Relaxed crystal structures

SiO2 (Cc), relaxed in PBE0:
{"group": "Cc", "cell": {"a": 18.787, "b": 5.071, "c": 24.156, "beta": 105.77}, "sites": [["Si", "4a", 0, 0.0345, 0], ["Si", "4a", 0.0258, 0.4574, 0.2379], ["Si", "4a", 0.0324, 0.0433, 0.8132], ["Si", "4a", 0.096, 0.4664, 0.5344], ["Si", "4a", 0.1479, 0.4541, 0.6698], ["Si", "4a", 0.1873, 0.0492, 0.398], ["Si", "4a", 0.2244, 0.4506, 0.9757], ["Si", "4a", 0.247, 0.0463, 0.1992], ["Si", "4a", 0.3069, 0.0363, 0.833], ["Si", "4a", 0.3755, 0.0392, 0.6401], ["Si", "4a", 0.3792, 0.4608, 0.066], ["Si", "4a", 0.4024, 0.4634, 0.3715], ["O", "4a", 0.0344, 0.1607, 0.2626], ["O", "4a", 0.0337, 0.3271, 0.0014], ["O", "4a", 0.0384, 0.3396, 0.791], ["O", "4a", 0.0676, 0.1725, 0.5149], ["O", "4a", 0.0866, 0.4961, 0.7038], ["O", "4a", 0.1001, 0.0076, 0.3695], ["O", "4a", 0.1098, 0.5022, 0.6025], ["O", "4a", 0.1726, 0.4838, 0.0184], ["O", "4a", 0.1789, 0.1571, 0.6804], ["O", "4a", 0.2012, 0.344, 0.4231], ["O", "4a", 0.2167, 0.1559, 0.95], ["O", "4a", 0.2154, 0.3429, 0.1929], ["O", "4a", 0.23, 0.0107, 0.349], ["O", "4a", 0.2937, 0.0023, 0.7648], ["O", "4a", 0.3001, 0.0089, 0.1577], ["O", "4a", 0.3089, 0.5018, 0.0111], ["O", "4a", 0.335, 0.3311, 0.8515], ["O", "4a", 0.369, 0.169, 0.3669], ["O", "4a", 0.3761, 0.3357, 0.6164], ["O", "4a", 0.38, 0.1643, 0.09], ["O", "4a", 0.4444, 0.0023, 0.1957], ["O", "4a", 0.4469, 0.4769, 0.937], ["O", "4a", 0.4561, 0.4939, 0.3302], ["O", "4a", 0.4537, 0.4902, 0.5469]]}

SiO2 (P41212), relaxed in PBE0:
{"group": "P4_12_12", "cell": {"a": 5.067, "c": 7.084}, "sites": [["Si", "4a", 0.291, 0.291, 0], ["O", "8b", 0.2425, 0.0863, 0.1702]]}

SiO2 (P43212), relaxed in PBE0:
{"group": "P4_32_12", "cell": {"a": 7.497, "c": 9.083}, "sites": [["Si", "8b", 0.3355, 0.1258, 0.2255], ["Si", "4a", 0.4248, 0.4248, 0], ["O", "8b", 0.4646, 0.1162, 0.3659], ["O", "8b", 0.1329, 0.1097, 0.2816], ["O", "8b", 0.3611, 0.3147, 0.143]]}

SiO2 (P42/mnm), relaxed in PBE0:
{"group": "P4_2/mnm", "cell": {"a": 4.179, "c": 2.662}, "sites": [["Si", "2a", 0, 0, 0], ["O", "4f", 0.3062, 0.3062, 0]]}

SiCO4 (I-4), relaxed in PBE0:
{"group": "I-4", "cell": {"a": 4.384, "c": 6.548}, "sites": [["Si", "2a", 0, 0, 0], ["C", "2c", 0, 0.5, 0.25], ["O", "8g", 0.1389, 0.2809, 0.132]]}

Si9CO20 (I-4), relaxed in PBE0:
{"group": "I-4", "cell": {"a": 10.862, "c": 7.128}, "sites": [["C", "2a", 0, 0, 0], ["Si", "8g", 0.0895, 0.1895, 0.2271], ["Si", "8g", 0.3996, 0.7968, 1.0052], ["Si", "2d", 0, 0.5, 0.75], ["O", "8g", 0.0845, 0.0606, 0.1101], ["O", "8g", 0.4987, 0.8771, 0.1219], ["O", "8g", 0.3219, 0.7091, 0.1422], ["O", "8g", 0.4679, 0.7112, 0.852], ["O", "8g", 0.3066, 0.8928, 0.9077]]}

SiO2 (I-42d), relaxed in PBE0:
{"group": "I-42d", "cell": {"a": 5.019, "c": 7.327}, "sites": [["Si", "4a", 0, 0, 0], ["O", "8d", 0.084, 0.25, 0.125]]}

Si13CO28 (I-4), relaxed in PBE0:
{"group": "I-4", "cell": {"a": 4.858, "c": 50.656}, "sites": [["C", "2a", 0, 0, 0], ["Si", "4f", 0, 0.5, 0.0301], ["Si", "4e", 0, 0, 0.5668], ["Si", "4f", 0, 0.5, 0.6036], ["Si", "4e", 0, 0, 0.1402], ["Si", "4f", 0, 0.5, 0.1768], ["Si", "4e", 0, 0, 0.7134], ["Si", "2d", 0, 0.5, 0.75], ["O", "8g", 0.1017, 0.2199, 0.0146], ["O", "8g", 0.2526, 0.5988, 0.0481], ["O", "8g", 0.3972, 0.2502, 0.0852], ["O", "8g", 0.2499, 0.8958, 0.1219], ["O", "8g", 0.1046, 0.25, 0.1585], ["O", "8g", 0.25, 0.6048, 0.1951], ["O", "8g", 0.3952, 0.25, 0.2317]]}

SiO2 (I-4m2), relaxed in PBE0:
{"group": "I-4m2", "cell": {"a": 7.187, "c": 12.114}, "sites": [["Si", "2a", 0, 0, 0], ["Si", "8i", 0.2059, 0, 0.2122], ["O", "8i", 0.1816, 0, 0.0791], ["O", "4e", 0, 0, 0.2664], ["O", "8h", 0.3166, 0.8166, 0.25]]}

Si5C2O14 (P-4n2), relaxed in PBE0:
{"group": "P-4n2", "cell": {"a": 7.183, "c": 12.229}, "sites": [["Si", "2d", 0, 0.5, 0.75], ["Si", "8i", 0.2069, 0.5005, 0.9604], ["O", "8i", 0.1813, 0.5015, 0.829], ["O", "4h", 0, 0.5, 0.0138], ["O", "8i", 0.3161, 0.3175, 0.0009], ["C", "2a", 0, 0, 0], ["O", "4e", 0, 0, 0.0945], ["C", "2c", 0, 0.5, 0.25], ["O", "4g", 0.1137, 0.6137, 0.25]]}

SiO2 (I-42d), relaxed in PBE0:
{"group": "I-42d", "cell": {"a": 9.885, "c": 5.238}, "sites": [["Si", "4a", 0, 0, 0], ["Si", "8d", 0.1593, 0.25, 0.125], ["O", "16e", 0.0671, 0.1171, 0.1744], ["O", "8d", 0.774, 0.25, 0.125]]}

SiO2 (I-42d), relaxed in PBE0:
{"group": "I-42d", "cell": {"a": 9.46, "c": 4.47}, "sites": [["Si", "4a", 0, 0, 0], ["Si", "8d", 0.3508, 0.25, 0.125], ["O", "16e", 0.1232, 0.9361, 0.2124], ["O", "8d", 0.6803, 0.25, 0.125]]}

SiO2 (I-42d), relaxed in PBE0:
{"group": "I-42d", "cell": {"a": 13.506, "c": 7.246}, "sites": [["Si", "16e", 0.1963, 0.1459, 0.6889], ["Si", "8d", 0.4923, 0.25, 0.125], ["O", "16e", 0.2067, 0.0614, 0.5352], ["O", "8d", 0.2535, 0.25, 0.125], ["O", "8d", 0.8909, 0.25, 0.125], ["O", "16e", 0.0787, 0.166, 0.7151]]}

ThSiO4 (I41/amd), relaxed in PBE0:
{"group": "I4_1/amd", "origin": 2, "cell": {"a": 7.142, "c": 6.305}, "sites": [["Th", "4a", 0, 0.75, 0.125], ["Si", "4b", 0, 0.25, 0.375], ["O", "16h", 0, 0.074, 0.209]]}
